Relaxed structures from a DFT study of these cases:
- a single W adatom on TiN(111), with a full layer of NH in the places of the next N
- a 2-atom W cluster on TiN(111), with a full layer of NH in the places of the next N
- a 3-atom W cluster on TiN(111), with a full layer of NH in the places of the next N
- a 4-atom W cluster on TiN(111), with a full layer of NH in the places of the next N
- a 5-atom W cluster on TiN(111), with a full layer of NH in the places of the next N
- a 6-atom W cluster on TiN(111), with a full layer of NH in the places of the next N

They can include metastable forms and reference structures, such as a clean host or a free molecule. Learned potentials proposed many of the starting structures, and made any amorphous part.

A slab (H12N48O12Ti48W3, net moment 1.4 μB), relaxed in RPBE with the first 48 atoms held:
123
Lattice="10.3475 0 0 -5.1737 8.9612 0 0 0 28.9" pbc="T T F"
O 1.725 0 2
O 6.898 0 2
O -0.862 1.494 2
O 4.311 1.494 2
O 1.725 2.987 2
O 6.898 2.987 2
O -0.862 4.481 2
O 4.311 4.481 2
O -3.449 5.974 2
O 1.725 5.974 2
O -0.862 7.468 2
O 4.311 7.468 2
Ti 3.449 0 2.95
Ti 8.623 0 2.95
Ti 0.862 1.494 2.95
Ti 6.036 1.494 2.95
Ti -1.725 2.987 2.95
Ti 3.449 2.987 2.95
Ti 0.862 4.481 2.95
Ti 6.036 4.481 2.95
Ti -1.725 5.974 2.95
Ti 3.449 5.974 2.95
Ti -4.312 7.468 2.95
Ti 0.862 7.468 2.95
N 0 0 4.17
N 5.174 0 4.17
N 2.587 1.494 4.17
N 7.761 1.494 4.17
N 0 2.987 4.17
N 5.174 2.987 4.17
N -2.587 4.481 4.17
N 2.587 4.481 4.17
N 0 5.974 4.17
N 5.174 5.974 4.17
N -2.587 7.468 4.17
N 2.587 7.468 4.17
Ti 1.725 0 5.389
Ti 6.898 0 5.389
Ti -0.862 1.494 5.389
Ti 4.311 1.494 5.389
Ti 1.725 2.987 5.389
Ti 6.898 2.987 5.389
Ti -0.862 4.481 5.389
Ti 4.311 4.481 5.389
Ti -3.449 5.974 5.389
Ti 1.725 5.974 5.389
Ti -0.862 7.468 5.389
Ti 4.311 7.468 5.389
N 3.445 -0.001 6.646
N 8.622 -0.001 6.64
N 0.86 1.499 6.638
N 6.031 1.488 6.641
N 3.45 2.987 6.641
N 8.617 2.989 6.643
N 0.864 4.487 6.643
N 6.039 4.478 6.646
N -1.725 5.975 6.647
N 3.457 5.975 6.641
N -4.309 7.471 6.645
N 0.864 7.464 6.646
Ti 0.005 0.015 7.888
Ti 2.571 1.497 7.889
Ti 7.745 1.492 7.886
Ti -0.008 3.001 7.881
Ti 5.18 2.974 7.894
Ti -2.585 4.487 7.908
Ti 2.596 4.493 7.885
Ti -0.007 5.976 7.907
Ti 5.19 5.972 7.893
Ti -2.584 7.462 7.907
Ti 2.595 7.456 7.894
Ti -0.007 8.946 7.894
N 6.895 0 9.12
N -0.859 1.496 9.109
N 4.314 1.492 9.116
N 1.721 2.986 9.109
N 6.901 2.994 9.132
N -0.874 4.501 9.145
N 4.313 4.484 9.119
N 1.717 5.975 9.132
N 4.311 7.465 9.115
N -3.445 8.954 9.128
N -3.427 5.971 9.155
N -0.871 7.447 9.155
Ti 3.496 0.038 10.329
Ti 8.622 0 10.344
Ti -1.67 2.947 10.309
Ti 3.45 2.988 10.344
Ti 0.87 4.413 10.308
Ti 5.979 7.445 10.327
Ti 0.87 1.48 10.384
Ti 6.044 1.507 10.389
Ti 5.986 4.499 10.356
Ti -1.723 5.975 10.379
Ti 3.434 5.974 10.388
Ti 0.873 7.519 10.357
N 5.189 0.032 11.475
N 2.591 1.491 11.478
N 7.767 1.511 11.484
N 0.015 2.961 11.464
N 5.162 2.993 11.479
N 2.568 4.484 11.484
N 5.137 5.977 11.475
N 2.589 7.481 11.479
N 5.175 8.956 11.479
N 7.714 4.447 11.728
N 0.051 5.999 11.728
N -2.62 7.522 11.698
H 7.414 3.456 11.928
H 1.057 5.753 11.926
H -3.145 8.418 11.874
H 10.233 0.002 12.494
H 7.831 1.379 12.496
H 2.641 1.592 12.494
H -0.02 3.023 12.485
H 5.086 2.984 12.498
H 2.658 4.362 12.495
H 5.207 5.984 12.497
H 2.637 7.541 12.498
H -0.026 8.939 12.497
W -2.439 4.852 13.712
W -0.389 6.05 13.717
W -2.418 7.182 13.704

A slab (H12N48O12Ti48W3, net moment 1.4 μB), relaxed in PBEsol with the first 48 atoms held:
123
Lattice="10.3475 0 0 -5.1737 8.9612 0 0 0 28.9" pbc="T T F"
O 1.725 0 2
O 6.898 0 2
O -0.862 1.494 2
O 4.311 1.494 2
O 1.725 2.987 2
O 6.898 2.987 2
O -0.862 4.481 2
O 4.311 4.481 2
O -3.449 5.974 2
O 1.725 5.974 2
O -0.862 7.468 2
O 4.311 7.468 2
Ti 3.449 0 2.95
Ti 8.623 0 2.95
Ti 0.862 1.494 2.95
Ti 6.036 1.494 2.95
Ti -1.725 2.987 2.95
Ti 3.449 2.987 2.95
Ti 0.862 4.481 2.95
Ti 6.036 4.481 2.95
Ti -1.725 5.974 2.95
Ti 3.449 5.974 2.95
Ti -4.312 7.468 2.95
Ti 0.862 7.468 2.95
N 0 0 4.17
N 5.174 0 4.17
N 2.587 1.494 4.17
N 7.761 1.494 4.17
N 0 2.987 4.17
N 5.174 2.987 4.17
N -2.587 4.481 4.17
N 2.587 4.481 4.17
N 0 5.974 4.17
N 5.174 5.974 4.17
N -2.587 7.468 4.17
N 2.587 7.468 4.17
Ti 1.725 0 5.389
Ti 6.898 0 5.389
Ti -0.862 1.494 5.389
Ti 4.311 1.494 5.389
Ti 1.725 2.987 5.389
Ti 6.898 2.987 5.389
Ti -0.862 4.481 5.389
Ti 4.311 4.481 5.389
Ti -3.449 5.974 5.389
Ti 1.725 5.974 5.389
Ti -0.862 7.468 5.389
Ti 4.311 7.468 5.389
N 3.445 0 6.599
N 8.622 0 6.594
N 0.86 1.497 6.593
N 6.033 1.489 6.596
N 3.45 2.987 6.594
N 8.618 2.987 6.597
N 0.865 4.485 6.597
N 6.038 4.478 6.599
N -1.725 5.974 6.6
N 3.455 5.975 6.596
N -4.31 7.471 6.599
N 0.864 7.465 6.599
Ti 0.003 0.013 7.815
Ti 2.573 1.498 7.814
Ti 7.747 1.49 7.812
Ti -0.006 2.998 7.805
Ti 5.178 2.976 7.818
Ti -2.584 4.487 7.826
Ti 2.597 4.49 7.812
Ti -0.006 5.975 7.826
Ti 5.187 5.973 7.815
Ti -2.584 7.462 7.826
Ti 2.595 7.458 7.818
Ti -0.005 8.949 7.815
N 6.898 0.004 9.015
N -0.858 1.491 9.007
N 4.316 1.497 9.011
N 1.725 2.981 9.007
N 6.901 2.993 9.024
N -0.873 4.5 9.032
N 4.308 4.483 9.014
N -3.427 5.972 9.041
N 1.718 5.975 9.024
N -0.871 7.448 9.04
N 4.306 7.466 9.011
N -3.446 8.955 9.022
Ti 3.501 0.041 10.185
Ti 8.622 0.001 10.217
Ti 0.868 1.483 10.25
Ti -1.668 2.946 10.171
Ti 3.45 2.988 10.217
Ti 0.87 4.41 10.172
Ti 5.98 4.501 10.205
Ti -1.721 5.973 10.23
Ti 5.974 7.444 10.187
Ti 0.873 7.527 10.205
Ti 6.041 1.505 10.253
Ti 3.437 5.975 10.251
N 5.185 0.026 11.315
N 2.592 1.482 11.321
N 7.765 1.518 11.326
N 0.013 2.964 11.308
N 5.17 2.997 11.321
N 2.565 4.488 11.325
N 5.142 5.977 11.315
N 2.58 7.475 11.321
N -5.168 8.952 11.321
N 7.723 4.434 11.506
N 0.061 5.983 11.504
N -2.622 7.526 11.489
H 7.353 3.453 11.713
H 1.096 5.814 11.708
H -3.139 8.439 11.685
H 7.833 1.404 12.344
H 2.653 1.573 12.341
H 5.096 2.995 12.344
H -0.04 3.052 12.332
H 2.639 4.37 12.341
H 5.241 5.982 12.341
H 2.617 7.544 12.343
H -0.044 8.904 12.341
H 5.072 8.949 12.341
W -2.397 7.158 13.446
W -2.412 4.839 13.453
W -0.388 6.013 13.455

A slab (H12N48O12Ti48W3, net moment 1 μB), relaxed in RPBE with the first 48 atoms held:
123
Lattice="10.3475 0 0 -5.1737 8.9612 0 0 0 28.9" pbc="T T F"
O 1.725 0 2
O 6.898 0 2
O -0.862 1.494 2
O 4.311 1.494 2
O 1.725 2.987 2
O 6.898 2.987 2
O -0.862 4.481 2
O 4.311 4.481 2
O -3.449 5.974 2
O 1.725 5.974 2
O -0.862 7.468 2
O 4.311 7.468 2
Ti 3.449 0 2.95
Ti 8.623 0 2.95
Ti 0.862 1.494 2.95
Ti 6.036 1.494 2.95
Ti -1.725 2.987 2.95
Ti 3.449 2.987 2.95
Ti 0.862 4.481 2.95
Ti 6.036 4.481 2.95
Ti -1.725 5.974 2.95
Ti 3.449 5.974 2.95
Ti -4.312 7.468 2.95
Ti 0.862 7.468 2.95
N 0 0 4.17
N 5.174 0 4.17
N 2.587 1.494 4.17
N 7.761 1.494 4.17
N 0 2.987 4.17
N 5.174 2.987 4.17
N -2.587 4.481 4.17
N 2.587 4.481 4.17
N 0 5.974 4.17
N 5.174 5.974 4.17
N -2.587 7.468 4.17
N 2.587 7.468 4.17
Ti 1.725 0 5.389
Ti 6.898 0 5.389
Ti -0.862 1.494 5.389
Ti 4.311 1.494 5.389
Ti 1.725 2.987 5.389
Ti 6.898 2.987 5.389
Ti -0.862 4.481 5.389
Ti 4.311 4.481 5.389
Ti -3.449 5.974 5.389
Ti 1.725 5.974 5.389
Ti -0.862 7.468 5.389
Ti 4.311 7.468 5.389
N 3.447 0 6.638
N 6.037 1.501 6.64
N -1.724 2.988 6.644
N 3.449 2.986 6.641
N 0.862 4.464 6.646
N 6.036 4.497 6.646
N -1.724 5.976 6.641
N 3.45 5.974 6.644
N 0.863 7.46 6.639
N 8.622 0 6.652
N 0.863 1.485 6.651
N -4.311 7.477 6.651
Ti 5.176 0 7.86
Ti 10.337 0 7.924
Ti 2.595 1.491 7.892
Ti 7.758 1.506 7.89
Ti -0.008 2.954 7.917
Ti 5.174 3.01 7.888
Ti -2.581 4.476 7.887
Ti 2.593 4.485 7.887
Ti 0 5.952 7.888
Ti 5.166 6.007 7.917
Ti -2.579 7.47 7.892
Ti 2.584 7.456 7.89
N 1.722 0 9.14
N 6.9 0 9.11
N 4.327 1.496 9.106
N 9.473 1.487 9.135
N 1.717 2.966 9.13
N 6.898 3.011 9.119
N -0.864 4.47 9.118
N 4.31 4.492 9.118
N -3.457 5.996 9.13
N 1.724 5.951 9.119
N -0.846 7.465 9.106
N 4.299 7.474 9.135
Ti 8.566 0 10.314
Ti 5.998 1.508 10.316
Ti 0.875 4.474 10.345
Ti 6.048 4.487 10.345
Ti 0.824 7.453 10.316
Ti 3.484 0 10.357
Ti 0.897 1.46 10.414
Ti -1.748 3.037 10.35
Ti 3.455 2.993 10.357
Ti 3.426 5.925 10.35
Ti -1.719 5.969 10.357
Ti -4.277 7.502 10.414
N 5.19 0 11.458
N 2.674 1.516 11.462
N 5.18 3 11.469
N -2.591 4.504 11.479
N 2.582 4.458 11.479
N 0.006 5.962 11.469
N -2.499 7.445 11.462
N 7.715 1.547 11.632
N 2.541 7.415 11.632
N -0.005 2.968 11.696
N 5.169 5.993 11.696
N 0.575 0 12.024
H 6.966 1.582 12.338
H 1.792 7.38 12.338
H 0.264 3.651 12.417
H 5.438 5.311 12.417
H 5.141 0 12.478
H 2.7 1.565 12.481
H 5.119 2.969 12.489
H -2.571 4.484 12.499
H 2.603 4.477 12.499
H -0.055 5.992 12.489
H -2.473 7.397 12.481
W 9.428 1.314 12.63
W 4.255 7.648 12.631
H 1.38 0 12.666
W 9.03 0.001 14.616

A slab (H12N48O12Ti48W3, net moment 0.9 μB), relaxed in PBEsol with the first 48 atoms held:
123
Lattice="10.3475 0 0 -5.1737 8.9612 0 0 0 28.9" pbc="T T F"
O 1.725 0 2
O 6.898 0 2
O -0.862 1.494 2
O 4.311 1.494 2
O 1.725 2.987 2
O 6.898 2.987 2
O -0.862 4.481 2
O 4.311 4.481 2
O -3.449 5.974 2
O 1.725 5.974 2
O -0.862 7.468 2
O 4.311 7.468 2
Ti 3.449 0 2.95
Ti 8.623 0 2.95
Ti 0.862 1.494 2.95
Ti 6.036 1.494 2.95
Ti -1.725 2.987 2.95
Ti 3.449 2.987 2.95
Ti 0.862 4.481 2.95
Ti 6.036 4.481 2.95
Ti -1.725 5.974 2.95
Ti 3.449 5.974 2.95
Ti -4.312 7.468 2.95
Ti 0.862 7.468 2.95
N 0 0 4.17
N 5.174 0 4.17
N 2.587 1.494 4.17
N 7.761 1.494 4.17
N 0 2.987 4.17
N 5.174 2.987 4.17
N -2.587 4.481 4.17
N 2.587 4.481 4.17
N 0 5.974 4.17
N 5.174 5.974 4.17
N -2.587 7.468 4.17
N 2.587 7.468 4.17
Ti 1.725 0 5.389
Ti 6.898 0 5.389
Ti -0.862 1.494 5.389
Ti 4.311 1.494 5.389
Ti 1.725 2.987 5.389
Ti 6.898 2.987 5.389
Ti -0.862 4.481 5.389
Ti 4.311 4.481 5.389
Ti -3.449 5.974 5.389
Ti 1.725 5.974 5.389
Ti -0.862 7.468 5.389
Ti 4.311 7.468 5.389
N 3.448 0 6.593
N 8.622 0 6.605
N 0.863 1.486 6.605
N 6.036 1.501 6.595
N -1.724 2.99 6.599
N 3.451 2.986 6.596
N 0.862 4.466 6.6
N 6.036 4.496 6.6
N -1.723 5.975 6.596
N 3.45 5.972 6.599
N -4.311 7.476 6.605
N 0.863 7.46 6.595
Ti 5.176 0 7.791
Ti 10.336 0 7.843
Ti 2.597 1.491 7.813
Ti 7.759 1.509 7.811
Ti -0.009 2.957 7.838
Ti 5.174 3.008 7.815
Ti -2.583 4.481 7.816
Ti 2.591 4.481 7.816
Ti 0.001 5.954 7.815
Ti 5.165 6.004 7.838
Ti -2.576 7.47 7.813
Ti 2.586 7.453 7.811
N 1.729 0 9.023
N 6.895 0 9.005
N 4.326 1.496 9.005
N 9.473 1.489 9.028
N 1.722 2.97 9.022
N 6.895 3.011 9.013
N -0.862 4.473 9.013
N 4.311 4.489 9.013
N -3.452 5.992 9.022
N 1.722 5.95 9.013
N -0.847 7.465 9.005
N 4.299 7.473 9.028
Ti 3.484 0 10.224
Ti 8.556 0 10.167
Ti 0.91 1.475 10.248
Ti 6.001 1.51 10.189
Ti -1.752 3.043 10.209
Ti 3.457 2.991 10.225
Ti 0.872 4.473 10.214
Ti 6.045 4.489 10.214
Ti 3.421 5.919 10.209
Ti -1.717 5.97 10.225
Ti -4.264 7.487 10.247
Ti 0.827 7.452 10.189
N 5.193 0 11.303
N 2.663 1.511 11.305
N 5.18 2.999 11.316
N -2.591 4.503 11.321
N 2.583 4.459 11.321
N 0.006 5.962 11.316
N -2.511 7.45 11.305
N 7.712 1.54 11.446
N 2.539 7.421 11.446
N -0.001 2.968 11.513
N 5.172 5.993 11.513
N 0.552 0 11.782
H 6.969 1.555 12.169
H 0.28 3.657 12.233
H 5.454 5.305 12.233
H 1.796 7.407 12.17
H 5.129 0 12.325
H 2.655 1.567 12.328
H 5.116 2.964 12.338
H -2.565 4.469 12.345
H 2.609 4.493 12.344
H -0.057 5.997 12.338
H -2.519 7.395 12.328
H 1.376 0 12.41
W 9.437 1.318 12.394
W 4.263 7.644 12.394
W 9.083 0 14.343

A slab (H12N48O12Ti48W4, net moment 0.8 μB), relaxed in r2SCAN+rVV10 with the first 48 atoms held:
124
Lattice="10.3475 0 0 -5.1737 8.9612 0 0 0 28.9" pbc="T T F"
O 1.725 0 2
O 6.898 0 2
O -0.862 1.494 2
O 4.311 1.494 2
O 1.725 2.987 2
O 6.898 2.987 2
O -0.862 4.481 2
O 4.311 4.481 2
O -3.449 5.974 2
O 1.725 5.974 2
O -0.862 7.468 2
O 4.311 7.468 2
Ti 3.449 0 2.95
Ti 8.623 0 2.95
Ti 0.862 1.494 2.95
Ti 6.036 1.494 2.95
Ti -1.725 2.987 2.95
Ti 3.449 2.987 2.95
Ti 0.862 4.481 2.95
Ti 6.036 4.481 2.95
Ti -1.725 5.974 2.95
Ti 3.449 5.974 2.95
Ti -4.312 7.468 2.95
Ti 0.862 7.468 2.95
N 0 0 4.17
N 5.174 0 4.17
N 2.587 1.494 4.17
N 7.761 1.494 4.17
N 0 2.987 4.17
N 5.174 2.987 4.17
N -2.587 4.481 4.17
N 2.587 4.481 4.17
N 0 5.974 4.17
N 5.174 5.974 4.17
N -2.587 7.468 4.17
N 2.587 7.468 4.17
Ti 1.725 0 5.389
Ti 6.898 0 5.389
Ti -0.862 1.494 5.389
Ti 4.311 1.494 5.389
Ti 1.725 2.987 5.389
Ti 6.898 2.987 5.389
Ti -0.862 4.481 5.389
Ti 4.311 4.481 5.389
Ti -3.449 5.974 5.389
Ti 1.725 5.974 5.389
Ti -0.862 7.468 5.389
Ti 4.311 7.468 5.389
N 3.445 0.003 6.606
N 0.855 1.497 6.614
N 6.035 1.492 6.606
N -1.72 2.986 6.613
N 3.453 2.992 6.612
N 0.87 4.48 6.619
N 6.043 4.481 6.608
N -1.719 5.975 6.612
N 3.453 5.97 6.614
N 0.859 7.465 6.614
N 6.033 7.468 6.607
N 3.443 8.959 6.611
Ti 5.162 0.003 7.83
Ti 2.576 1.506 7.828
Ti 7.759 1.49 7.837
Ti 5.191 2.995 7.837
Ti -2.57 4.48 7.837
Ti 5.188 5.968 7.842
Ti -2.591 7.477 7.829
Ti 2.58 7.453 7.838
Ti 5.162 8.956 7.826
Ti -0.001 3.001 7.868
Ti 2.594 4.479 7.86
Ti 0.003 5.962 7.862
N 6.905 0.009 9.04
N 4.311 1.492 9.037
N 6.892 2.993 9.04
N 6.895 5.966 9.042
N -0.859 7.463 9.043
N 4.314 7.466 9.046
N -3.445 8.952 9.036
N -0.87 1.51 9.054
N 1.71 3.004 9.078
N -0.841 4.479 9.078
N 4.312 4.479 9.061
N 1.716 5.953 9.087
Ti 0.921 1.444 10.246
Ti 3.454 2.918 10.227
Ti 8.551 3.023 10.232
Ti 5.969 4.46 10.242
Ti -1.76 5.964 10.189
Ti 8.635 0.011 10.283
Ti 6.04 1.498 10.265
Ti 0.858 4.476 10.296
Ti 3.458 6.022 10.259
Ti -4.304 7.46 10.268
Ti 0.924 7.516 10.255
Ti -1.712 8.947 10.279
N 2.606 1.464 11.35
N 5.182 0.019 11.351
N 7.771 1.495 11.361
N 5.162 2.989 11.37
N 5.194 5.968 11.378
N -2.568 7.465 11.357
N 2.612 7.5 11.356
N -5.163 8.942 11.352
N -0.015 2.826 11.484
N -0.01 6.138 11.499
N 2.639 4.503 11.594
H -0.77 2.118 11.686
N -2.477 4.534 11.661
H -0.797 6.809 11.707
H 3.624 4.282 11.866
H 7.01 5.035 11.988
H 5.192 0.068 12.367
H 2.613 1.504 12.367
H 7.664 1.507 12.374
H 5.222 2.879 12.38
H 5.103 6.082 12.385
H -2.669 7.465 12.371
H 2.595 7.454 12.373
H 5.202 8.888 12.368
W 0.138 3.145 13.454
W 2.066 4.497 13.527
W 0.131 5.792 13.461
W -1.831 4.43 13.602

A slab (H12N48O12Ti48W4, net moment 0.7 μB), relaxed in r2SCAN+rVV10 with the first 48 atoms held:
124
Lattice="10.3475 0 0 -5.1737 8.9612 0 0 0 28.9" pbc="T T F"
O 1.725 0 2
O 6.898 0 2
O -0.862 1.494 2
O 4.311 1.494 2
O 1.725 2.987 2
O 6.898 2.987 2
O -0.862 4.481 2
O 4.311 4.481 2
O -3.449 5.974 2
O 1.725 5.974 2
O -0.862 7.468 2
O 4.311 7.468 2
Ti 3.449 0 2.95
Ti 8.623 0 2.95
Ti 0.862 1.494 2.95
Ti 6.036 1.494 2.95
Ti -1.725 2.987 2.95
Ti 3.449 2.987 2.95
Ti 0.862 4.481 2.95
Ti 6.036 4.481 2.95
Ti -1.725 5.974 2.95
Ti 3.449 5.974 2.95
Ti -4.312 7.468 2.95
Ti 0.862 7.468 2.95
N 0 0 4.17
N 5.174 0 4.17
N 2.587 1.494 4.17
N 7.761 1.494 4.17
N 0 2.987 4.17
N 5.174 2.987 4.17
N -2.587 4.481 4.17
N 2.587 4.481 4.17
N 0 5.974 4.17
N 5.174 5.974 4.17
N -2.587 7.468 4.17
N 2.587 7.468 4.17
Ti 1.725 0 5.389
Ti 6.898 0 5.389
Ti -0.862 1.494 5.389
Ti 4.311 1.494 5.389
Ti 1.725 2.987 5.389
Ti 6.898 2.987 5.389
Ti -0.862 4.481 5.389
Ti 4.311 4.481 5.389
Ti -3.449 5.974 5.389
Ti 1.725 5.974 5.389
Ti -0.862 7.468 5.389
Ti 4.311 7.468 5.389
N 3.454 0 6.611
N 0.86 1.486 6.617
N 6.039 1.496 6.604
N -1.719 2.994 6.611
N 3.447 2.985 6.613
N 0.859 4.479 6.614
N 6.035 4.487 6.606
N -1.721 5.983 6.61
N 3.443 5.967 6.613
N 0.861 7.466 6.611
N 6.031 7.463 6.613
N 3.452 8.955 6.612
Ti 5.187 0.01 7.834
Ti 2.581 1.49 7.849
Ti 7.774 1.494 7.814
Ti 5.187 2.992 7.83
Ti -2.586 4.499 7.821
Ti 2.573 4.465 7.85
Ti 5.155 5.969 7.849
Ti -2.597 7.486 7.844
Ti 2.587 7.457 7.835
Ti 0.014 2.979 7.86
Ti -0.001 5.97 7.854
Ti 5.171 8.946 7.85
N 6.902 0.004 9.039
N 4.311 1.493 9.04
N 6.885 2.997 9.027
N 4.299 4.492 9.046
N -0.856 7.46 9.045
N -0.837 1.497 9.063
N 1.712 2.976 9.077
N -0.846 4.487 9.06
N 1.716 5.953 9.072
N 6.89 5.983 9.051
N 4.309 7.474 9.066
N -3.446 8.955 9.066
Ti 8.561 0.035 10.22
Ti 0.919 1.467 10.238
Ti 3.461 3.014 10.181
Ti 8.531 3.038 10.197
Ti 3.449 6.05 10.244
Ti 6.03 1.499 10.27
Ti 0.846 4.488 10.322
Ti 6.009 4.494 10.272
Ti -1.725 5.964 10.293
Ti -4.28 7.45 10.276
Ti 0.866 7.465 10.272
Ti -1.703 8.883 10.257
N 7.753 1.518 11.342
N -0.086 2.944 11.44
N 5.167 2.978 11.354
N 7.731 4.486 11.352
N -0.006 5.982 11.369
N 5.153 5.969 11.384
N -2.57 7.438 11.364
N 2.601 7.499 11.374
N 0.021 8.958 11.352
N 2.73 1.427 11.512
H -0.719 2.118 11.596
N 2.615 4.402 11.62
H 3.723 1.724 11.698
N -5.151 8.959 11.657
H 3.545 4.785 11.915
H 4.463 8.268 11.93
H 7.695 1.503 12.359
H 5.216 3.05 12.37
H 7.699 4.476 12.369
H 0.006 6.016 12.387
H 5.291 6.02 12.392
H -2.609 7.495 12.379
H 2.464 7.481 12.382
H 0.05 8.926 12.368
W 0.122 2.983 13.431
W 2.368 1.563 13.479
W 0.285 0.582 13.59
W 2.207 3.973 13.557

A slab (H12N48O12Ti48W4), relaxed in r2SCAN+rVV10 with the first 48 atoms held:
124
Lattice="10.3475 0 0 -5.1737 8.9612 0 0 0 28.9" pbc="T T F"
O 1.725 0 2
O 6.898 0 2
O -0.862 1.494 2
O 4.311 1.494 2
O 1.725 2.987 2
O 6.898 2.987 2
O -0.862 4.481 2
O 4.311 4.481 2
O -3.449 5.974 2
O 1.725 5.974 2
O -0.862 7.468 2
O 4.311 7.468 2
Ti 3.449 0 2.95
Ti 8.623 0 2.95
Ti 0.862 1.494 2.95
Ti 6.036 1.494 2.95
Ti -1.725 2.987 2.95
Ti 3.449 2.987 2.95
Ti 0.862 4.481 2.95
Ti 6.036 4.481 2.95
Ti -1.725 5.974 2.95
Ti 3.449 5.974 2.95
Ti -4.312 7.468 2.95
Ti 0.862 7.468 2.95
N 0 0 4.17
N 5.174 0 4.17
N 2.587 1.494 4.17
N 7.761 1.494 4.17
N 0 2.987 4.17
N 5.174 2.987 4.17
N -2.587 4.481 4.17
N 2.587 4.481 4.17
N 0 5.974 4.17
N 5.174 5.974 4.17
N -2.587 7.468 4.17
N 2.587 7.468 4.17
Ti 1.725 0 5.389
Ti 6.898 0 5.389
Ti -0.862 1.494 5.389
Ti 4.311 1.494 5.389
Ti 1.725 2.987 5.389
Ti 6.898 2.987 5.389
Ti -0.862 4.481 5.389
Ti 4.311 4.481 5.389
Ti -3.449 5.974 5.389
Ti 1.725 5.974 5.389
Ti -0.862 7.468 5.389
Ti 4.311 7.468 5.389
N 3.443 0.012 6.617
N 0.855 1.492 6.616
N 6.036 1.494 6.613
N 3.455 2.993 6.617
N 8.625 2.98 6.616
N 0.862 4.481 6.62
N 6.049 4.481 6.617
N -1.723 5.982 6.616
N 3.455 5.969 6.617
N -4.311 7.468 6.613
N 0.855 7.47 6.616
N 3.442 8.95 6.617
Ti 5.165 0.009 7.84
Ti 7.758 1.481 7.84
Ti -0.001 2.985 7.85
Ti 5.186 2.991 7.84
Ti 5.185 5.971 7.84
Ti -2.59 7.48 7.84
Ti 5.165 8.953 7.84
Ti 2.566 1.53 7.864
Ti -2.546 4.481 7.864
Ti 2.59 4.481 7.851
Ti -0.002 5.977 7.85
Ti 2.566 7.432 7.864
N 1.718 0.004 9.042
N 4.311 1.502 9.042
N 9.472 1.471 9.05
N 6.905 2.984 9.042
N 4.338 4.481 9.05
N -3.442 5.978 9.042
N -0.875 7.491 9.05
N 4.311 7.46 9.042
N 1.718 8.957 9.042
N 1.716 3.002 9.074
N -0.845 4.481 9.074
N 1.716 5.959 9.074
Ti 0.844 1.43 10.239
Ti 8.577 2.939 10.239
Ti 3.513 2.973 10.24
Ti 0.862 4.48 10.177
Ti -1.769 6.023 10.24
Ti 3.513 5.989 10.24
Ti 0.843 7.531 10.24
Ti 3.436 0.023 10.269
Ti 6.036 1.494 10.262
Ti 6.062 4.481 10.269
Ti -4.311 7.468 10.262
Ti 3.436 8.939 10.269
N 5.162 0.035 11.363
N 7.736 1.467 11.363
N 5.21 2.98 11.363
N 5.21 5.982 11.364
N -2.611 7.495 11.363
N 5.163 8.927 11.363
N 2.582 1.502 11.591
N -2.578 4.481 11.591
N 2.583 7.46 11.591
N -0.172 2.69 11.733
N 2.932 4.481 11.736
N -0.172 6.273 11.735
H 2.965 0.843 12.278
H 7.009 4.483 12.279
H 2.964 8.12 12.278
H 5.253 0.095 12.375
H 7.639 1.516 12.375
H -0.589 1.968 12.357
H 5.217 2.873 12.375
H 3.764 4.481 12.362
H 5.217 6.09 12.375
H -0.588 6.994 12.361
H -2.708 7.448 12.375
H -5.094 8.867 12.375
W 1.657 3.105 12.498
W -0.727 4.481 12.498
W 1.657 5.858 12.498
W 0.862 4.48 14.357
